Relaxed structures: CdTe/ZnTe on Zn0.5Cd0.5Te(110)

Each layer is strained to the substrate's lattice, and an alloy is one quasirandom cell.

Bulk CdTe, strained in its (110) plane (CdTe), relaxed in r2SCAN+rVV10:
{"group": "Imm2", "cell": {"a": 4.46, "b": 4.78, "c": 6.307}, "sites": [["Cd", "2a", 0, 0, 0.008], ["Te", "2b", 0, 0.5, 0.242]]}

Bulk ZnTe, strained in its (110) plane (ZnTe), relaxed in r2SCAN+rVV10:
{"group": "Imm2", "cell": {"a": 4.21, "b": 4.46, "c": 6.307}, "sites": [["Te", "2b", 0, 0.5, 0.4962], ["Zn", "2a", 0, 0, 0.2538]]}

A superlattice of the two layers (8 Cd, 16 Te and 8 Zn atoms), relaxed in r2SCAN:
32
Lattice="4.4597 0 0 0 6.307 0 0 0 35.9592" pbc="T T T"
Te 2.23 4.604 1.148
Cd 0 0.003 1.181
Te 0 1.47 3.584
Cd 2.23 3.157 3.566
Cd 0 0.005 5.979
Te 2.23 4.632 5.963
Te 0 1.486 8.367
Cd 2.23 3.165 8.36
Cd 0 0.012 10.76
Te 2.23 4.639 10.753
Cd 2.23 3.159 13.141
Te 0 1.479 13.157
Te 2.23 4.623 15.536
Cd 0 0.003 15.554
Cd 2.23 3.156 17.939
Te 0 1.45 17.973
Zn 0 0.006 20.184
Te 2.23 4.833 20.209
Te 0 1.657 22.26
Zn 2.23 3.174 22.28
Zn 0 0.024 24.37
Te 2.23 4.802 24.384
Te 0 1.648 26.48
Zn 2.23 3.176 26.491
Zn 0 0.023 28.588
Te 2.23 4.801 28.6
Te 0 1.648 30.696
Zn 2.23 3.177 30.71
Zn 0 0.021 32.8
Te 2.23 4.811 32.82
Te 0 1.68 34.871
Zn 2.23 3.159 34.896
